Relaxed structures from a DFT study of an O vacancy holding one H in amorphous InGaZnO4 of low density (5.53 g/cm³)

They can include metastable forms and reference structures, such as a clean host or a free molecule. Learned potentials proposed many of the starting structures, and made any amorphous part.

A periodic cell (Ga24HIn24O95Zn24, charge -1), relaxed in HSE06:
168
Lattice="13.19 0 0 0 13.19 0 0 0 13.19" pbc="T T T"
O 5.935 11.042 0.002
In 8.022 4.728 0.122
Zn 8.39 7.626 0.116
O 5.673 0.886 0.324
In 11.405 4.731 0.369
Zn 12.933 7.755 0.369
O 11.37 11.699 0.353
O 0.332 0.741 0.545
Ga 3.108 7.168 0.497
O 4.388 3.713 0.648
O 9.688 8.912 0.611
Ga 5.724 9.334 0.581
Zn 9.491 12.583 0.682
O 9.946 1.261 0.821
O 4.588 7.991 1.185
O 7.445 3.011 1.254
Zn 11.797 1.234 1.49
O 7.661 6.372 1.507
O 0.735 11.197 1.593
Zn 1.41 4.451 1.728
O 9.785 4.671 1.703
O 3.37 12.653 1.76
O 2.34 6.251 1.854
O 12.752 4.739 1.997
Ga 12.136 11.325 1.986
Zn 1.481 13.039 1.974
O 8.802 11.531 2.106
In 6.49 1.301 2.166
O 6.736 9.116 2.212
O 13.138 7.855 2.253
In 9.214 2.703 2.448
Ga 4.219 3.769 2.465
In 9.099 9.559 2.513
In 5.975 7.033 2.606
O 11.263 2.469 3.014
O 11.681 12.837 2.993
O 2.526 3.632 3.066
O 5.251 5.151 3.094
O 11.221 10.212 3.149
O 6.094 12.668 3.136
Ga 1.398 7.155 3.154
In 9.143 5.932 3.324
Ga 4.303 12.353 3.296
O 8.209 1.154 3.368
O 5.309 2.535 3.373
O 9.802 7.877 3.435
Ga 11.993 4.113 3.527
Zn 11.727 8.326 3.489
O 0.951 0.816 3.591
Ga 6.069 9.857 3.801
In 8.079 12.369 3.82
O 4.441 10.654 3.942
Zn 12.315 1.147 4.138
O 8.388 3.976 4.108
Ga 6.567 4.408 4.231
O 2.212 8.396 4.244
O 10.965 5.37 4.331
O 7.17 6.306 4.314
O 3.691 0.336 4.549
O 7.696 10.346 4.459
O 0.963 5.97 4.563
O 5.391 8.294 4.561
Zn 11.217 11.64 4.562
Zn 1.683 4.141 4.715
O 13.05 3.361 4.903
Ga 2.003 0.877 5.026
Zn 3.608 9.297 5.15
O 12.498 8.181 5.33
In 4.78 1.956 5.359
O 9.396 12.052 5.469
Zn 12.1 6.252 5.604
Ga 6.463 7.308 5.737
Zn 1.236 7.627 5.725
O 2.598 2.562 5.821
O 5.844 3.676 5.753
O 11.611 1.204 5.953
Zn 9.012 3.835 6.193
O 12.125 11.266 6.167
O 1.685 12.968 6.437
Ga 12.238 2.874 6.511
O 7.874 8.229 6.48
In 8.355 10.301 6.53
In 9.867 0.455 6.72
O 8.05 5.374 6.876
O 5.351 6.557 6.941
In 11.789 9.312 6.875
O 4.944 0.642 6.973
O 8.66 2.089 6.966
O 10.88 3.977 7.003
O 3.494 10.066 6.996
O 10.69 6.871 7.093
Zn 6.196 4.827 7.299
O 13.124 5.73 7.378
Ga 8.865 6.928 7.39
O 6.716 11.135 7.363
In 3.45 12.321 7.361
O 1.838 7.792 7.486
Ga 2.052 2.846 7.624
In 0.071 12.239 7.678
O 0.285 2.513 7.803
O 9.961 9.695 7.767
Ga 11.432 5.418 8.023
O 2.422 4.565 8.074
Ga 2.004 9.525 8.206
O 0.073 9.894 8.208
Zn 5.322 10.14 8.321
Zn 6.379 12.707 8.327
Ga 1.486 6.175 8.387
O 9.234 12.991 8.532
Zn 5.012 1.911 8.554
O 3.026 1.719 8.749
Zn 4.93 7.194 8.723
O 1.952 11.489 8.663
O 5.423 3.815 8.815
In 8.393 1.926 9.058
O 4.581 11.803 9.103
O 8.894 7.36 9.167
O 6.53 1.081 9.298
H 11.136 2.236 9.267
In 12.593 1.182 9.408
O 8.294 3.965 9.548
Zn 3.772 4.692 9.498
O 3.228 6.588 9.503
O 5.746 8.759 9.459
Ga 9.928 8.945 9.508
O 11.218 5.326 9.823
O 6.115 6.135 9.938
O 11.597 8.217 10.017
O 1.999 9.149 10.105
Ga 6.635 4.428 10.164
O 0.766 6.51 10.168
In 12.985 9.856 10.328
O 11.024 10.745 10.374
In 9.884 12.544 10.432
In 7.268 7.75 10.55
In 2.889 11.56 10.519
Ga 2.757 1.736 10.583
Zn 9.426 5.174 10.589
Ga 12.193 6.61 10.698
O 8.922 1.186 10.907
O 0.925 1.815 10.882
Ga 2.271 7.397 10.911
O 8.744 9.376 10.855
O 3.545 3.373 10.977
O 11.561 0.459 11.239
O 3.394 0.251 11.419
O 0.774 11.474 11.377
O 6.573 4.001 11.92
O 8.415 6.335 11.852
In 10.29 2.064 12.072
Zn 7.511 10.521 12.083
O 3.218 6.079 12.208
O 9.003 11.71 12.188
O 9.796 4.075 12.252
In 10.529 10.074 12.348
O 3.289 10.835 12.437
Zn 12.732 12.615 12.361
Ga 3.229 4.261 12.536
O 12.119 6.358 12.518
O 6.837 8.627 12.51
O 12.616 9.345 12.47
Ga 0.546 2.26 12.633
O 1.865 8.179 12.744
Zn 5.841 2.628 12.893
O 12.053 2.838 12.972
In 1.386 10.259 13.049
In 4.409 12.508 13.12
O 1.62 3.629 13.166

A periodic cell (Ga24HIn24O95Zn24, charge +1), relaxed in r2SCAN:
168
Lattice="13.19 0 0 0 13.19 0 0 0 13.19" pbc="T T T"
O 1.659 3.631 0.001
Zn 8.353 7.662 0.122
O 5.963 11.11 0.061
In 8.027 4.757 0.153
O 11.326 11.711 0.324
O 5.634 0.94 0.383
In 11.412 4.76 0.381
Zn 12.865 7.78 0.365
Ga 3.096 7.165 0.461
O 0.317 0.76 0.578
O 9.683 8.909 0.613
Ga 5.681 9.382 0.566
O 9.962 1.293 0.705
O 4.424 3.815 0.666
Zn 9.471 12.617 0.669
O 4.554 8.019 1.151
O 7.43 3.033 1.271
Zn 11.782 1.231 1.491
O 7.64 6.405 1.512
O 0.688 11.198 1.603
O 9.783 4.687 1.713
Zn 1.384 4.398 1.758
O 2.336 6.196 1.801
O 3.329 12.611 1.807
Ga 12.083 11.305 1.964
O 8.758 11.512 2.025
Zn 1.457 13.022 1.988
O 12.732 4.717 2.052
In 6.471 1.331 2.213
O 13.124 7.842 2.233
O 6.679 9.134 2.209
In 9.207 2.704 2.418
Ga 4.188 3.84 2.475
In 9.049 9.525 2.515
In 5.938 7.061 2.604
O 11.239 2.421 3.027
O 11.596 12.815 2.97
O 2.51 3.567 3.09
Ga 1.386 7.098 3.095
O 11.168 10.162 3.088
O 5.152 5.234 3.165
O 6.051 12.683 3.164
O 8.237 1.135 3.355
O 5.374 2.673 3.406
In 9.121 5.92 3.355
Ga 4.261 12.362 3.359
O 9.805 7.85 3.461
Zn 11.716 8.303 3.489
O 0.883 0.823 3.563
Ga 11.97 4.054 3.577
Ga 6.018 9.873 3.807
In 8.045 12.338 3.76
O 4.401 10.676 4.049
O 8.354 3.944 4.103
Zn 12.254 1.078 4.155
Ga 6.513 4.396 4.214
O 2.245 8.321 4.191
O 7.16 6.295 4.314
O 7.697 10.298 4.407
O 3.676 0.468 4.507
O 10.888 5.226 4.464
O 0.924 5.904 4.515
Zn 11.101 11.564 4.49
O 5.37 8.304 4.585
Zn 1.646 4.097 4.728
Ga 1.967 0.923 4.97
O 13.021 3.293 4.974
Zn 3.58 9.254 5.186
O 12.497 8.076 5.306
In 4.749 2.051 5.362
O 9.347 12.036 5.43
Zn 12.152 6.15 5.598
Zn 1.255 7.572 5.63
Ga 6.47 7.316 5.725
O 5.849 3.728 5.807
O 2.536 2.574 5.876
O 11.658 1.093 6.018
Zn 9.069 3.836 6.042
O 12.04 11.054 6.027
O 1.63 12.943 6.342
O 7.923 8.201 6.457
In 8.298 10.268 6.492
In 9.796 0.468 6.626
Ga 12.262 2.796 6.609
O 8.585 2.06 6.92
O 8.135 5.336 6.858
In 11.838 9.14 6.933
O 4.949 0.79 7.017
O 5.408 6.583 6.989
O 10.741 6.85 7.136
O 3.4 9.79 7.102
O 10.798 3.766 7.156
Zn 6.277 4.875 7.313
O 6.643 11.162 7.272
O 13.076 5.403 7.353
Ga 8.892 6.906 7.394
In 13.114 12.18 7.374
O 1.47 7.623 7.468
Ga 2.011 2.872 7.684
In 3.218 12.908 7.696
O 9.992 9.762 7.779
O 0.277 2.361 7.947
Ga 11.366 5.308 8.029
O 0.232 10.043 8.13
H 9.935 11.503 8.111
O 2.439 4.546 8.174
Ga 1.995 9.232 8.158
Zn 5.145 10.18 8.166
Zn 6.271 12.737 8.198
O 9.59 12.407 8.323
Ga 1.355 6.033 8.401
Zn 5.117 2.068 8.553
Zn 4.935 7.321 8.71
O 3.106 1.761 8.765
O 5.489 3.924 8.859
In 8.22 2.29 8.957
O 4.417 11.818 9.017
O 1.655 12.455 9.06
O 8.881 7.379 9.172
O 6.598 1.061 9.25
O 5.816 8.893 9.349
O 3.202 6.71 9.421
In 13.155 0.718 9.51
O 8.245 4.243 9.529
Zn 3.832 4.84 9.544
Ga 9.947 8.939 9.498
O 11.21 5.32 9.842
O 11.679 8.236 9.84
O 1.999 9.222 10.047
O 5.937 6.281 10.109
O 0.761 6.482 10.176
O 9.388 1.382 10.348
Ga 6.601 4.628 10.265
In 13.025 9.913 10.304
O 11.087 10.773 10.35
In 10.037 12.593 10.398
In 7.239 7.87 10.546
Ga 2.926 1.767 10.65
Zn 9.439 5.327 10.639
In 2.853 11.594 10.571
Ga 12.184 6.644 10.674
O 1.092 1.817 10.938
Ga 2.271 7.402 10.894
O 8.843 9.393 10.901
O 3.654 3.435 10.981
O 11.738 0.517 11.171
O 3.534 0.271 11.457
O 0.769 11.485 11.461
O 6.649 3.952 11.926
O 8.342 6.384 11.853
In 10.374 2.132 11.979
O 3.226 6.097 12.147
Zn 7.529 10.63 12.134
O 8.989 11.862 12.091
O 9.788 4.111 12.236
In 10.51 10.071 12.326
O 12.587 9.332 12.426
Ga 3.246 4.295 12.545
O 12.055 6.405 12.493
O 6.848 8.741 12.495
O 3.303 10.818 12.473
Zn 12.737 12.615 12.45
Ga 0.588 2.264 12.655
O 1.848 8.173 12.691
Zn 5.824 2.667 12.94
O 12.1 2.897 12.916
In 1.391 10.234 13.095
In 4.409 12.522 13.183

A periodic cell (Ga24HIn24O95Zn24, charge +1), relaxed in HSE06:
168
Lattice="13.19 0 0 0 13.19 0 0 0 13.19" pbc="T T T"
O 1.658 3.623 0.008
O 5.954 11.09 0.038
In 4.426 12.525 0
Zn 8.376 7.655 0.104
In 8.016 4.752 0.153
O 11.33 11.696 0.323
O 5.671 0.921 0.386
In 11.4 4.747 0.378
Zn 12.822 7.783 0.379
Ga 3.109 7.172 0.46
O 0.303 0.773 0.577
O 9.691 8.925 0.594
Ga 5.714 9.365 0.559
O 9.968 1.28 0.698
O 4.409 3.783 0.67
Zn 9.471 12.597 0.657
O 4.588 8.002 1.136
O 7.436 3.035 1.277
Zn 11.765 1.195 1.508
O 7.651 6.4 1.501
O 0.696 11.199 1.573
O 9.783 4.681 1.716
Zn 1.387 4.43 1.751
O 2.326 6.236 1.803
O 3.348 12.625 1.809
O 12.723 4.699 2.033
Ga 12.099 11.301 1.957
O 8.77 11.511 2.044
Zn 1.464 13.026 1.981
In 6.475 1.336 2.216
O 13.112 7.847 2.242
O 6.697 9.128 2.204
In 9.205 2.708 2.421
Ga 4.195 3.831 2.477
In 9.067 9.53 2.491
In 5.959 7.051 2.591
O 11.234 2.43 3.019
O 11.631 12.819 2.96
O 2.515 3.604 3.089
O 5.186 5.22 3.133
Ga 1.379 7.121 3.105
O 11.178 10.173 3.088
O 6.058 12.697 3.174
O 8.245 1.125 3.326
In 9.121 5.919 3.342
O 5.362 2.654 3.405
O 9.793 7.852 3.427
Ga 4.273 12.363 3.359
Zn 11.706 8.309 3.498
O 0.904 0.81 3.58
Ga 11.964 4.067 3.565
Ga 6.024 9.859 3.796
In 8.038 12.339 3.76
O 4.413 10.671 4.03
Zn 12.275 1.107 4.148
O 8.352 3.941 4.107
Ga 6.52 4.397 4.212
O 2.209 8.334 4.224
O 7.165 6.293 4.305
O 10.886 5.247 4.431
O 7.68 10.315 4.418
O 3.689 0.457 4.519
O 0.906 5.913 4.502
Zn 11.097 11.586 4.476
O 5.373 8.292 4.56
Zn 1.63 4.103 4.719
Ga 1.984 0.906 4.984
O 13.005 3.297 4.966
Zn 3.575 9.26 5.176
O 12.458 8.092 5.339
In 4.741 2.05 5.36
O 9.341 12.042 5.424
Zn 12.068 6.175 5.637
Zn 1.218 7.537 5.644
Ga 6.466 7.315 5.711
O 5.827 3.728 5.788
O 2.534 2.568 5.878
O 11.646 1.102 6.005
O 12.06 11.124 6.019
Zn 9.038 3.817 6.073
O 7.923 8.194 6.438
O 1.655 12.939 6.363
In 8.287 10.255 6.486
In 9.811 0.452 6.629
Ga 12.256 2.794 6.603
O 8.095 5.32 6.866
In 11.858 9.239 6.907
O 4.941 0.808 7.022
O 8.602 2.028 6.954
O 5.401 6.607 6.982
O 10.7 6.785 7.141
O 3.409 9.764 7.114
O 10.796 3.754 7.155
Zn 6.225 4.882 7.301
O 6.673 11.155 7.309
O 13.053 5.413 7.371
Ga 8.867 6.885 7.384
In 13.13 12.216 7.388
O 1.474 7.615 7.477
Ga 2.006 2.877 7.682
In 3.223 12.937 7.722
O 10.004 9.76 7.76
O 0.274 2.37 7.937
Ga 11.351 5.282 8.051
O 0.242 10.065 8.121
H 9.942 11.5 8.115
O 2.415 4.552 8.175
Ga 1.997 9.223 8.158
Zn 5.149 10.18 8.182
Zn 6.253 12.737 8.213
O 9.628 12.409 8.328
Ga 1.331 6.033 8.411
Zn 5.122 2.078 8.564
Zn 4.939 7.319 8.727
O 3.105 1.782 8.771
O 5.474 3.937 8.868
In 8.229 2.259 8.979
O 4.416 11.828 9.017
O 8.861 7.393 9.146
O 1.681 12.491 9.089
O 6.596 1.067 9.258
O 3.205 6.707 9.444
O 5.819 8.893 9.367
In 13.157 0.726 9.515
O 8.237 4.202 9.546
Ga 9.953 8.912 9.474
Zn 3.804 4.831 9.55
O 11.203 5.321 9.86
O 11.678 8.236 9.856
O 1.97 9.206 10.039
O 5.97 6.282 10.1
O 0.755 6.475 10.188
Ga 6.599 4.623 10.267
In 13.031 9.909 10.299
O 9.396 1.364 10.364
O 11.114 10.784 10.356
In 10.06 12.587 10.4
In 7.253 7.867 10.538
In 2.858 11.637 10.586
Ga 2.918 1.771 10.654
Zn 9.436 5.274 10.66
Ga 12.18 6.642 10.686
O 1.092 1.807 10.946
Ga 2.265 7.403 10.898
O 8.871 9.384 10.883
O 3.637 3.435 10.99
O 11.746 0.516 11.163
O 3.558 0.293 11.467
O 0.767 11.474 11.456
O 8.352 6.371 11.849
O 6.633 3.963 11.934
In 10.374 2.118 11.988
Zn 7.53 10.629 12.106
O 9.001 11.85 12.075
O 3.216 6.087 12.165
O 9.767 4.081 12.261
In 10.523 10.068 12.304
O 12.597 9.325 12.423
Zn 12.739 12.612 12.447
O 12.033 6.399 12.503
O 6.874 8.739 12.481
O 3.292 10.857 12.464
Ga 3.239 4.29 12.554
Ga 0.576 2.273 12.655
O 1.889 8.193 12.681
Zn 5.825 2.661 12.948
O 12.097 2.926 12.852
In 1.396 10.232 13.073

A periodic cell (Ga24HIn24O95Zn24, charge +1), relaxed in r2SCAN:
168
Lattice="13.19 0 0 0 13.19 0 0 0 13.19" pbc="T T T"
In 8.026 4.708 0.108
O 5.955 11.112 0.069
Zn 8.374 7.665 0.155
In 11.398 4.728 0.334
Zn 12.95 7.722 0.333
O 11.31 11.718 0.342
O 5.59 0.92 0.387
Ga 3.122 7.183 0.451
O 0.35 0.752 0.568
O 4.447 3.823 0.601
Ga 5.718 9.398 0.626
O 9.964 1.281 0.714
O 9.704 8.886 0.717
Zn 9.448 12.61 0.657
O 7.428 2.989 1.228
O 4.553 8.052 1.177
Zn 11.803 1.295 1.477
O 7.601 6.389 1.514
O 9.74 4.664 1.619
O 0.652 11.216 1.639
Zn 1.361 4.446 1.716
O 2.424 6.179 1.793
O 3.33 12.536 1.827
O 12.706 4.814 2.012
Ga 12.052 11.403 1.998
O 8.796 11.487 2.04
Zn 1.474 13.025 2.003
In 6.475 1.286 2.198
O 0.114 7.892 2.189
O 6.704 9.126 2.266
In 9.212 2.685 2.402
Ga 4.193 3.808 2.406
In 5.887 7.068 2.633
In 9.094 9.507 2.627
O 2.502 3.476 2.943
O 11.277 2.523 2.999
O 11.612 12.906 3.013
O 5.115 5.216 3.14
Ga 1.511 7.076 3.121
O 11.174 10.232 3.141
In 8.985 5.888 3.191
O 6.09 12.618 3.151
O 8.241 1.116 3.328
O 5.381 2.66 3.369
Zn 11.961 8.501 3.373
Ga 4.299 12.29 3.357
O 0.923 0.808 3.602
Ga 12.004 4.187 3.58
O 9.941 7.758 3.576
In 8.094 12.325 3.778
Ga 6.059 9.864 3.886
O 8.288 3.929 4.024
Zn 12.321 1.261 4.147
O 4.417 10.631 4.111
Ga 6.469 4.366 4.176
O 7.135 6.296 4.303
O 10.681 5.132 4.416
O 0.989 5.761 4.373
O 2.147 8.226 4.396
O 3.743 0.438 4.46
O 7.761 10.279 4.459
Zn 1.734 3.993 4.615
O 5.36 8.274 4.589
Zn 11.182 11.687 4.564
O 13.022 3.314 4.936
Ga 2.047 0.839 4.978
Zn 10.947 6.821 5.186
Zn 3.558 9.165 5.234
In 4.81 1.998 5.342
O 12.39 8.097 5.279
O 9.404 12.067 5.45
Zn 0.986 7.226 5.662
Ga 6.472 7.313 5.737
O 2.595 2.532 5.815
O 5.839 3.717 5.782
Zn 9.127 3.89 5.95
O 11.675 0.887 5.991
O 12.172 11.063 6.028
O 1.78 12.866 6.363
O 7.872 8.264 6.493
In 8.384 10.362 6.62
H 12.312 1.196 6.665
Ga 12.585 3.579 6.713
In 9.785 0.413 6.8
O 8.151 5.381 6.819
O 8.677 2.129 6.866
O 5.013 0.772 7.001
O 5.435 6.556 7.01
In 11.895 9.206 6.964
O 10.821 3.905 7.107
O 10.621 6.955 7.107
O 3.445 9.618 7.17
Zn 6.312 4.84 7.281
O 6.615 11.161 7.279
In 0.117 12.082 7.414
O 13.072 5.239 7.508
Ga 8.757 6.972 7.483
O 1.293 7.528 7.495
Ga 2.091 2.769 7.631
O 0.307 2.29 7.702
O 10.028 9.661 7.779
In 3.349 12.867 7.758
Ga 11.273 5.473 7.999
O 2.453 4.461 8.139
Ga 2.013 9.08 8.171
O 0.299 10.017 8.166
Zn 5.176 10.197 8.239
Zn 6.836 12.74 8.232
O 8.99 12.492 8.346
Zn 5.192 2.009 8.524
Ga 1.406 5.955 8.468
Zn 4.954 7.308 8.719
O 3.157 1.715 8.761
O 5.511 3.888 8.823
In 8.304 2.342 8.908
O 4.298 11.683 9.141
O 1.611 12.519 9.064
O 8.883 7.388 9.248
O 6.686 1.094 9.259
O 3.18 6.66 9.376
O 5.849 8.862 9.382
In 13.067 0.722 9.505
O 8.248 4.301 9.473
Zn 3.863 4.79 9.486
Ga 9.983 8.99 9.54
O 11.173 5.377 9.807
O 11.715 8.205 9.812
O 5.916 6.252 10.144
O 1.966 9.115 10.066
Ga 6.598 4.599 10.233
O 0.779 6.376 10.232
In 9.935 12.533 10.239
O 9.478 1.41 10.271
In 13.014 9.866 10.335
O 11.051 10.722 10.323
Ga 2.895 1.757 10.632
Zn 9.425 5.34 10.636
In 7.231 7.846 10.605
In 2.773 11.579 10.606
Ga 12.198 6.625 10.675
O 1.049 1.851 10.891
O 3.633 3.427 10.95
Ga 2.272 7.354 10.901
O 8.874 9.347 10.983
O 11.693 0.427 11.16
O 3.445 0.269 11.493
O 0.739 11.442 11.474
O 6.691 3.869 11.867
O 8.341 6.367 11.9
In 10.378 2.069 11.966
O 3.26 6.123 12.128
Zn 7.526 10.636 12.148
O 8.986 11.87 12.059
O 9.809 4.07 12.172
O 12.554 9.312 12.449
In 10.491 10.072 12.376
Ga 3.245 4.306 12.505
O 12.053 6.39 12.487
O 6.865 8.739 12.546
O 3.253 10.799 12.507
Zn 12.717 12.608 12.453
Ga 0.604 2.26 12.64
O 1.813 8.148 12.722
Zn 5.83 2.631 12.914
O 12.098 2.839 12.954
O 1.633 3.68 13.136
In 1.352 10.219 13.151
In 4.373 12.498 13.184

A periodic cell (Ga24HIn24O95Zn24, charge +1), relaxed in HSE06:
168
Lattice="13.19 0 0 0 13.19 0 0 0 13.19" pbc="T T T"
O 5.943 11.09 0.042
In 8.029 4.705 0.111
Zn 8.392 7.66 0.135
In 11.4 4.728 0.344
Zn 12.947 7.727 0.331
O 11.319 11.705 0.337
O 5.631 0.901 0.384
Ga 3.127 7.19 0.447
O 0.345 0.759 0.565
O 4.428 3.791 0.597
Ga 5.739 9.38 0.611
O 9.968 1.271 0.723
O 9.705 8.902 0.701
Zn 9.457 12.592 0.657
O 7.44 2.994 1.236
O 4.581 8.033 1.156
Zn 11.798 1.28 1.491
O 7.625 6.386 1.511
O 9.746 4.657 1.627
O 0.664 11.215 1.61
Zn 1.369 4.467 1.714
O 2.418 6.21 1.794
O 3.349 12.552 1.823
O 12.707 4.798 2.01
Ga 12.071 11.401 1.987
Zn 1.483 13.026 2.001
O 8.808 11.484 2.063
In 6.484 1.29 2.196
O 0.097 7.883 2.193
O 6.713 9.117 2.254
In 9.212 2.687 2.412
Ga 4.202 3.799 2.402
In 5.91 7.056 2.612
In 9.114 9.511 2.607
O 2.512 3.505 2.947
O 11.271 2.522 3.006
O 11.641 12.905 3.001
O 5.151 5.203 3.099
Ga 1.508 7.098 3.124
O 11.188 10.242 3.135
In 8.995 5.886 3.188
O 6.096 12.635 3.156
O 8.247 1.106 3.309
O 5.377 2.644 3.361
Zn 11.957 8.505 3.382
Ga 4.31 12.294 3.355
O 0.932 0.794 3.62
Ga 11.989 4.19 3.574
O 9.925 7.773 3.565
In 8.084 12.325 3.778
Ga 6.059 9.844 3.866
O 8.295 3.925 4.034
Zn 12.333 1.273 4.15
O 4.432 10.631 4.095
Ga 6.479 4.362 4.166
O 7.138 6.287 4.29
O 10.691 5.172 4.385
O 1.014 5.791 4.381
O 2.122 8.27 4.388
O 3.744 0.432 4.46
O 7.743 10.285 4.456
Zn 11.177 11.7 4.549
Zn 1.731 4.01 4.612
O 5.359 8.259 4.562
O 13.017 3.342 4.931
Ga 2.055 0.825 4.991
Zn 10.922 6.843 5.202
Zn 3.552 9.18 5.227
In 4.788 2.006 5.329
O 12.364 8.125 5.304
O 9.388 12.062 5.448
Zn 0.977 7.258 5.66
Ga 6.456 7.296 5.718
O 2.587 2.526 5.814
O 5.816 3.718 5.755
O 11.645 0.932 5.986
Zn 9.088 3.868 5.994
O 12.179 11.127 6.032
O 1.799 12.859 6.38
O 7.862 8.239 6.47
In 8.364 10.314 6.585
H 12.288 1.19 6.669
Ga 12.577 3.583 6.708
In 9.787 0.399 6.79
O 8.107 5.362 6.836
O 8.684 2.104 6.913
In 11.891 9.284 6.94
O 4.979 0.801 6.987
O 5.415 6.567 6.997
O 10.817 3.909 7.097
O 10.58 6.925 7.109
O 3.443 9.604 7.176
Zn 6.255 4.837 7.269
O 6.663 11.14 7.338
In 0.138 12.101 7.435
O 13.057 5.237 7.517
Ga 8.729 6.949 7.478
O 1.309 7.518 7.494
Ga 2.086 2.768 7.627
O 0.304 2.302 7.692
O 10.022 9.662 7.756
In 3.357 12.888 7.774
Ga 11.263 5.467 8
O 2.438 4.46 8.13
Ga 2.009 9.072 8.171
O 0.297 10.027 8.155
Zn 5.174 10.197 8.264
Zn 6.914 12.708 8.294
O 9.038 12.554 8.388
Zn 5.203 2.001 8.517
Ga 1.394 5.952 8.468
Zn 4.951 7.298 8.728
O 3.151 1.728 8.766
O 5.503 3.883 8.832
In 8.318 2.295 8.948
O 4.281 11.684 9.141
O 1.627 12.545 9.08
O 8.858 7.41 9.226
O 6.682 1.083 9.267
O 3.176 6.645 9.39
O 5.84 8.852 9.4
In 13.071 0.729 9.506
O 8.248 4.249 9.494
Zn 3.842 4.77 9.483
Ga 9.979 8.976 9.52
O 11.159 5.389 9.806
O 11.705 8.208 9.832
O 5.948 6.244 10.124
O 1.934 9.089 10.059
Ga 6.601 4.586 10.233
O 0.768 6.368 10.23
In 13.013 9.86 10.329
O 11.065 10.731 10.322
In 9.967 12.541 10.27
O 9.437 1.39 10.358
Ga 2.887 1.762 10.633
Zn 9.424 5.291 10.65
In 7.237 7.838 10.597
In 2.775 11.623 10.615
Ga 12.191 6.622 10.679
O 1.046 1.846 10.899
Ga 2.259 7.344 10.898
O 3.616 3.428 10.956
O 8.893 9.342 10.973
O 11.705 0.444 11.154
O 3.463 0.29 11.502
O 0.737 11.433 11.46
O 6.681 3.888 11.881
O 8.35 6.354 11.895
In 10.379 2.069 12
O 3.243 6.118 12.138
Zn 7.528 10.63 12.127
O 8.999 11.851 12.06
O 9.81 4.061 12.201
O 12.562 9.312 12.441
In 10.502 10.066 12.358
Zn 12.721 12.608 12.446
Ga 3.235 4.303 12.509
O 12.053 6.38 12.492
O 6.881 8.731 12.529
O 3.24 10.835 12.496
Ga 0.595 2.266 12.643
O 1.829 8.161 12.721
Zn 5.834 2.627 12.919
O 12.096 2.852 12.947
O 1.629 3.677 13.141
In 1.357 10.222 13.124
In 4.389 12.502 13.187
